Relaxed surfaces of Y3O (R-3c)

Miller indices refer to the conventional cell with roughly a = 6.2 Å, c = 16.9 Å. A slab's termination, or an adsorbate's site, needn't be the most stable one. Unless it was free, the lattice is the bulk crystal's, which may come from another functional.

A (11-23) slab (16 O and 48 Y atoms, net moment 0.5 μB), relaxed in r2SCAN:
64
Lattice="10.6354 0 0 -3.5451 12.9749 0 0 0 26.1185" pbc="T T F"
Y 8.711 1.328 8.798
Y 6.979 7.799 8.784
Y 1.853 1.49 8.852
Y 0.024 8.004 8.862
Y 5.314 1.299 8.967
O 5.251 6.191 9.004
Y 3.525 7.801 8.962
O 3.497 12.628 8.964
Y 6.952 4.437 9.116
Y 3.686 4.34 9.243
Y 1.914 10.837 9.219
Y 5.191 10.862 9.176
Y 0.049 4.45 9.266
Y -1.785 10.926 9.278
O 8.812 3.406 9.464
O 3.581 2.113 10.393
O 1.773 8.587 10.399
Y 1.672 6.398 11.426
Y -0.088 12.878 11.424
Y 5.403 6.361 11.47
Y 3.614 12.826 11.466
Y 7.059 12.798 11.546
O -0.081 4.654 11.607
Y 8.825 6.36 11.614
O -1.793 11.115 11.642
Y 8.902 2.818 11.793
Y 1.809 2.973 11.843
Y 0.013 9.482 11.832
Y 7.148 9.38 11.892
Y 5.271 2.92 12.005
Y 3.47 9.384 11.982
O 7.092 7.15 13.049
O 8.861 0.689 13.07
Y 0.047 4.919 14.114
Y -1.698 11.429 14.137
Y 5.26 11.434 14.226
Y 3.509 4.866 14.275
Y 7.051 5.021 14.325
Y 1.76 11.331 14.286
Y 7.128 1.479 14.505
O 5.399 3.185 14.512
O 3.565 9.698 14.476
Y -0.086 1.477 14.649
Y 5.349 8.016 14.573
Y 3.646 1.441 14.692
Y 1.86 7.935 14.694
Y -1.842 7.988 14.653
O 1.737 5.725 15.726
O 0 12.226 15.72
O 7.141 4.432 16.654
Y 3.557 9.888 16.84
Y 5.269 3.388 16.853
Y 1.631 3.498 16.875
Y -0.141 9.977 16.899
Y 7.217 9.951 16.942
Y 9.001 3.402 17.002
O 0.067 1.647 17.114
Y 1.793 0.037 17.157
Y 0.004 6.54 17.151
O -1.724 8.185 17.155
Y 8.974 0.04 17.335
Y 3.465 6.348 17.266
Y 7.242 6.51 17.321
Y 1.748 12.81 17.257

A (0001) slab (4 O and 12 Y atoms, net moment 1.2 μB), relaxed in r2SCAN with the first 8 atoms held:
16
Lattice="6.1404 0 0 -3.0702 5.3177 0 0 0 25.302" pbc="T T F"
Y -0.932 1.772 10.509
Y 2.002 3.624 10.509
Y -1.07 5.239 10.509
O 0 0 11.937
Y 4.14 0.078 13.365
Y 1.068 1.693 13.365
Y 4.002 3.546 13.365
O 3.07 1.773 14.794
Y 0.976 1.858 7.684
Y -1.949 3.543 7.684
Y 0.973 5.234 7.684
O 0 3.545 9.131
Y -1.069 1.896 16.251
Y 1.963 3.444 16.251
Y -0.894 5.296 16.251
O 0 3.545 17.121

A (11-23) slab (16 O and 48 Y atoms), relaxed in r2SCAN with the first 32 atoms held:
64
Lattice="10.6354 0 0 -3.5451 12.9749 0 0 0 25.032" pbc="T T F"
O 3.545 5.034 10.355
O 1.773 11.522 10.355
Y 3.467 2.83 11.441
Y 7.17 2.829 11.442
Y 1.694 9.317 11.441
Y 5.397 9.317 11.442
Y -0.001 2.765 11.562
Y -1.773 9.252 11.562
O 1.773 1.064 11.707
O 0 7.552 11.707
Y 1.773 5.851 11.852
Y 0.001 12.339 11.852
Y 5.238 5.787 11.971
Y 8.941 5.786 11.973
Y 3.466 12.274 11.971
Y 7.169 12.274 11.973
O 8.863 3.582 13.059
O 7.09 10.069 13.059
Y 1.852 1.376 14.147
Y 8.784 1.377 14.146
Y 0.079 7.864 14.147
Y 7.012 7.864 14.146
Y 5.317 1.312 14.267
Y 3.544 7.799 14.267
O 5.318 6.099 14.412
O 3.545 12.586 14.412
Y 7.091 4.398 14.556
Y 5.319 10.886 14.556
Y -0.079 4.334 14.676
Y 3.624 4.333 14.677
Y -1.852 10.821 14.676
Y 1.851 10.821 14.677
Y 1.813 4.384 8.847
Y 0.04 10.872 8.847
Y 5.285 4.195 8.922
Y 8.697 4.352 8.884
Y 3.512 10.683 8.922
Y 6.924 10.839 8.884
O 7.008 2.62 8.978
O 5.236 9.107 8.978
Y 5.439 0.745 9.243
Y 8.715 0.913 9.178
Y 3.667 7.233 9.243
Y 6.942 7.4 9.178
Y 1.843 0.872 9.307
Y 0.07 7.359 9.307
O 8.801 6.405 9.622
O 7.029 12.893 9.622
O 3.538 2.14 15.742
O 1.765 8.628 15.742
Y 5.332 6.311 16.781
Y 3.559 12.798 16.781
Y 1.629 6.344 16.879
Y -1.664 6.362 16.873
Y -3.436 12.85 16.873
Y -0.143 12.831 16.879
O 0.048 4.543 17.116
O -1.724 11.031 17.116
Y 5.251 2.735 17.249
Y 1.772 2.897 17.182
Y 3.478 9.222 17.249
Y -0.001 9.385 17.182
Y 8.958 2.95 17.33
Y 7.185 9.437 17.33

A (22-43) slab (16 O and 48 Y atoms, net moment 6 μB), relaxed in r2SCAN with the first 25 atoms held:
64
Lattice="10.6354 0 0 1.7726 11.8351 0 0 0 26.6308" pbc="T T F"
Y 7.091 5.86 11.145
Y 3.624 5.825 11.277
Y 10.556 5.825 11.276
Y 1.852 2.824 11.437
Y 8.784 2.825 11.435
O 1.773 10.242 11.356
Y 5.317 2.789 11.568
O 7.09 1.167 12.098
Y 10.636 11.379 12.627
O 3.545 3.926 12.839
Y 3.466 11.344 12.758
Y 7.169 11.344 12.76
Y 1.694 8.344 12.918
Y 5.397 8.344 12.919
Y 8.862 8.309 13.051
O 10.635 6.686 13.58
Y 1.773 5.064 14.11
Y 5.238 5.028 14.241
Y 8.941 5.028 14.242
O 7.09 9.446 14.321
Y 3.467 2.028 14.4
Y 7.17 2.028 14.402
Y 10.635 1.993 14.533
O 1.773 0.37 15.063
Y 5.319 10.583 15.592
Y 8.799 6.504 8.271
Y 1.832 6.604 8.259
Y 5.312 6.762 8.417
Y 3.399 3.637 8.55
Y 7.027 3.721 8.581
Y 10.6 3.474 8.655
O 1.662 2.039 9.097
O 10.627 7.132 9.113
Y 3.414 0.414 9.633
Y 0.106 0.227 9.794
Y 7.188 0.454 9.8
O 8.918 4.718 9.756
Y 10.682 9.095 10.113
Y 7.041 9.201 10.099
Y 3.539 9.08 10.182
O 7.063 11.399 10.258
O 5.327 7.489 10.601
Y 1.85 10.535 15.713
Y 8.808 10.567 15.721
O 8.843 3.142 15.817
Y 10.706 7.525 15.888
Y 7.008 7.584 15.912
Y 3.543 7.504 16.022
O 5.313 5.89 16.581
O 3.582 1.966 16.874
Y 7.11 4.278 16.985
Y 3.617 4.166 17.053
Y 10.61 4.19 17.092
O 1.77 8.623 17.281
Y 1.692 1.065 17.352
Y 8.739 1.275 17.377
Y 5.456 1.107 17.478
O 8.966 11.294 18.06
Y 10.677 9.774 18.473
Y 3.541 9.597 18.609
Y 7.223 9.753 18.639
Y 5.318 6.631 18.782
Y 8.899 6.746 18.822
Y 1.731 6.786 18.811

A (11-26) slab (20 O and 60 Y atoms), relaxed in r2SCAN:
80
Lattice="10.6354 0 0 -3.5451 16.7768 0 0 0 24.4892" pbc="T T F"
Y 8.756 8.093 7.611
Y 1.665 16.481 7.611
Y 8.553 0.498 7.734
Y 1.463 8.886 7.734
Y 1.772 0.132 7.926
Y 5.318 8.521 7.926
O 7.24 2.295 7.975
O 0.15 10.683 7.975
Y 5.34 3.448 8.411
Y 1.862 3.68 8.422
Y 8.77 3.884 8.362
Y -1.75 11.837 8.411
Y 5.407 12.068 8.422
Y 1.679 12.272 8.362
O 8.839 6.111 8.457
O 1.748 14.5 8.457
Y 3.641 6.305 9.812
Y 7.186 14.694 9.812
Y -0.085 6.414 9.936
Y 7.045 6.397 9.898
Y -0.045 14.785 9.898
Y 3.46 14.803 9.936
O 3.58 3.884 9.987
O 7.125 12.272 9.987
O 5.272 8.038 10.161
O -1.818 16.426 10.161
Y 3.484 1.435 10.44
Y 7.03 9.823 10.44
Y -0.022 1.365 10.481
Y 7.132 1.484 10.497
Y 3.524 9.754 10.481
Y 0.042 9.872 10.497
Y 1.778 4.177 11.738
Y 5.323 12.565 11.738
Y 8.971 4.028 11.943
Y 5.27 4.061 11.883
Y -1.821 12.449 11.883
Y 1.881 12.416 11.943
O 8.863 1.646 12.245
O 0 5.84 12.245
O 1.773 10.035 12.245
O 3.545 14.229 12.245
Y 1.665 7.653 12.546
Y 5.21 16.041 12.546
Y 5.366 7.62 12.606
Y -1.724 16.009 12.606
Y 8.857 7.504 12.751
Y 1.767 15.892 12.751
Y -0.042 1.808 13.993
Y 3.606 1.858 14.049
Y 7.112 1.927 14.008
Y 3.504 10.197 13.993
Y 7.151 10.246 14.049
Y 0.022 10.316 14.008
O 5.363 3.643 14.329
O -1.727 12.031 14.329
O 7.056 7.797 14.502
O -0.035 16.185 14.502
Y 0.085 5.266 14.554
Y 3.59 5.284 14.591
Y 3.63 13.655 14.554
Y 7.135 13.672 14.591
Y 6.995 5.375 14.677
Y -0.095 13.764 14.677
O 1.797 5.569 16.032
O 5.342 13.958 16.032
Y 1.866 7.797 16.127
Y 8.774 8.001 16.068
Y 5.295 8.232 16.078
Y 5.411 16.185 16.127
Y 1.683 16.389 16.068
Y -1.795 16.621 16.078
O -0.15 0.998 16.515
O 3.396 9.386 16.515
Y 5.318 3.16 16.563
Y -1.772 11.549 16.563
Y 9.173 2.795 16.755
Y 2.082 11.183 16.755
Y 1.88 3.588 16.879
Y 5.425 11.976 16.879

A (0001) slab (8 O and 24 Y atoms), relaxed in r2SCAN:
32
Lattice="6.1404 0 0 0 10.6354 0 0 0 26.73" pbc="T T F"
O 0.023 10.633 8.155
Y 4.213 0.098 9.039
Y 1.084 1.672 8.982
Y 0.922 8.875 9.003
Y 4.042 3.511 9.112
Y 0.961 5.393 9.053
Y 4.144 7.074 9.128
O 3.059 1.82 10.543
O 0.01 7.049 10.556
Y 2.164 0.002 11.883
Y 5.066 1.867 11.921
Y 1.99 3.462 11.908
Y 5.207 5.317 11.949
Y 1.993 7.166 11.925
Y 5.066 8.767 11.932
O 0 3.545 13.365
O 3.07 8.863 13.365
Y 0.933 1.774 14.781
Y 4.151 3.628 14.822
Y 1.074 5.223 14.809
Y 3.976 7.088 14.847
Y 1.074 8.959 14.798
Y 4.148 10.56 14.805
O 6.13 0.041 16.174
O 3.082 5.27 16.187
Y 1.996 0.016 17.602
Y 2.098 3.58 17.618
Y 5.18 1.697 17.677
Y 5.056 5.418 17.748
Y 1.927 6.993 17.691
Y 5.219 8.851 17.727
O 6.117 7.093 18.575

A (02-21) slab (16 O and 48 Y atoms, net moment 3.3 μB), relaxed in r2SCAN:
64
Lattice="11.9671 0 0 3.1506 11.8697 0 0 0 25.8098" pbc="T T F"
Y 11.041 1.421 7.769
Y 12.462 7.28 7.886
Y 2.551 4.505 8.356
Y 4.165 10.381 8.372
Y 4.155 0.202 8.875
Y 5.725 6.142 8.863
O 9.964 2.683 9.027
Y 7.741 2.77 8.985
Y 9.195 8.764 8.97
O 5.914 1.485 9.321
O 7.478 7.434 9.339
Y 11.218 4.423 9.644
Y 12.833 10.328 9.579
O 3.855 5.353 10.125
Y 1.432 1.697 10.184
Y 2.911 7.622 10.157
O 5.421 11.26 10.165
Y 4.678 3.065 10.472
Y 6.207 8.994 10.535
Y 6.882 0.239 10.97
Y 8.444 6.205 10.998
Y 9.99 1.7 11.327
Y 11.6 7.638 11.399
O 11.963 3.195 11.535
O 13.523 9.132 11.576
Y 1.903 4.75 11.685
Y 3.44 10.682 11.661
Y 3.534 0.028 12.272
Y 5.135 5.966 12.279
Y 7.3 3.265 12.746
Y 8.864 9.202 12.784
O 8.197 1.004 12.906
O 9.754 6.937 12.904
Y 12.237 10.609 13.026
Y 10.65 4.676 13.064
Y 0.848 1.976 13.531
Y 2.45 7.913 13.538
Y 4.081 3.192 14.125
Y 5.695 9.129 14.149
O 7.579 10.679 14.234
O 5.987 4.746 14.275
Y 6.35 0.304 14.411
Y 7.961 6.242 14.483
Y 9.507 1.736 14.812
Y 11.068 7.702 14.84
Y 1.305 4.877 15.338
Y 2.927 10.817 15.274
Y 4.551 6.244 15.626
O 3.713 8.551 15.645
Y 3.073 0.319 15.652
O 2.128 2.589 15.685
Y 6.732 3.518 16.166
Y 8.268 9.483 16.231
O 10.473 0.507 16.471
O 12.037 6.456 16.488
Y 10.21 5.172 16.825
O 7.987 5.258 16.783
Y 11.906 11.047 16.84
Y 12.225 1.799 16.947
Y 13.795 7.74 16.935
Y 4.969 9.43 17.438
Y 3.433 3.437 17.454
Y 5.488 0.661 17.924
Y 6.91 6.52 18.041

A (20-25) slab (12 O and 36 Y atoms, net moment 0.8 μB), relaxed in r2SCAN with the first 19 atoms held:
48
Lattice="6.1404 0 0 -3.0702 14.4635 0 0 0 28.0207" pbc="T T F"
Y -1.07 11.039 11.739
O 0 2.087 11.852
Y 4.14 7.598 11.966
Y 5.208 4.303 12.378
Y 4.138 1.006 12.791
O 0 6.517 12.903
Y 2.002 12.029 13.015
Y 0.932 8.731 13.428
Y 2 5.437 13.84
O 0 10.948 13.954
Y 1.07 1.995 14.067
Y -0.932 13.164 14.479
Y -2.002 9.867 14.892
O 3.07 0.915 15.004
Y -1.068 6.426 15.116
Y 4.002 3.129 15.529
Y 2 14.298 15.941
O 3.07 5.345 16.055
Y 1.07 10.856 16.168
Y 2.305 1.39 8.281
Y -2.154 12.132 8.626
O 3.416 3.243 8.877
Y -1.334 8.615 8.91
O -0.876 13.801 9.01
Y 3.817 5.429 9.157
Y 5.196 2.269 9.747
O 2.996 7.606 9.783
Y 1.054 13.233 9.93
Y 1.99 9.804 10.2
Y 0.999 6.582 10.672
O 3.187 12.207 10.685
Y 2.058 3.221 10.996
Y -2.044 14.443 11.147
Y 2.134 7.561 16.652
Y 1.066 4.307 16.935
Y 1.95 0.846 17.217
O 3.084 9.765 17.173
Y -2.168 12.043 17.625
Y -1.021 8.669 17.995
O 2.998 14.283 18.187
Y 4.11 5.256 18.255
Y 5.154 2.049 18.719
Y 0.971 13.145 18.881
O 0.041 4.205 19.111
Y 2.124 9.845 19.234
Y 0.995 6.286 19.67
Y 1.871 3.114 19.975
Y -2.21 14.1 20.215

A (10-11) slab (12 O and 36 Y atoms, net moment 3 μB), relaxed in r2SCAN:
48
Lattice="6.1404 0 0 0 11.9671 0 0 0 30.5371" pbc="T T F"
Y 5.194 5.774 7.771
Y 1.413 2.81 8.435
Y 4.153 8.786 8.578
O 6.022 7.478 8.989
O 3.124 1.728 9.311
Y 4.898 0.314 9.426
Y 2.002 6.181 9.443
Y 0.888 9.441 10.076
Y 4.148 3.563 10.202
Y 1.952 0.671 10.99
Y 5.069 6.687 11.032
O 6.103 11.366 11.349
O 3.054 5.37 11.5
Y 4.141 10.02 11.915
Y 1.09 4.016 11.97
Y 5.206 1.26 12.738
Y 2.132 7.284 12.715
Y 4.134 4.487 13.513
Y 1.052 10.464 13.484
O 6.139 3.144 14.012
O 3.048 9.141 13.983
Y 1.981 1.8 14.507
Y 5.052 7.806 14.499
Y 0.921 5.043 15.268
Y 3.982 11.025 15.264
Y 5.052 2.277 16.034
Y 1.986 8.284 16.035
O 3.047 0.933 16.547
O 6.136 6.935 16.526
Y 4.131 5.596 17.024
Y 1.06 11.59 17.054
Y 2.121 2.813 17.831
Y 5.205 8.823 17.798
Y 4.145 0.07 18.592
Y 1.085 6.054 18.578
O 3.062 4.709 19.017
O 6.12 10.696 19.163
Y 5.053 3.355 19.517
Y 1.959 9.418 19.553
Y 4.13 6.488 20.324
Y 0.862 0.665 20.464
Y 1.98 3.904 21.101
Y 4.918 9.764 21.091
O 3.148 8.345 21.215
O 6.019 2.591 21.6
Y 4.121 1.274 21.946
Y 1.428 7.316 22.102
Y 5.187 4.294 22.78
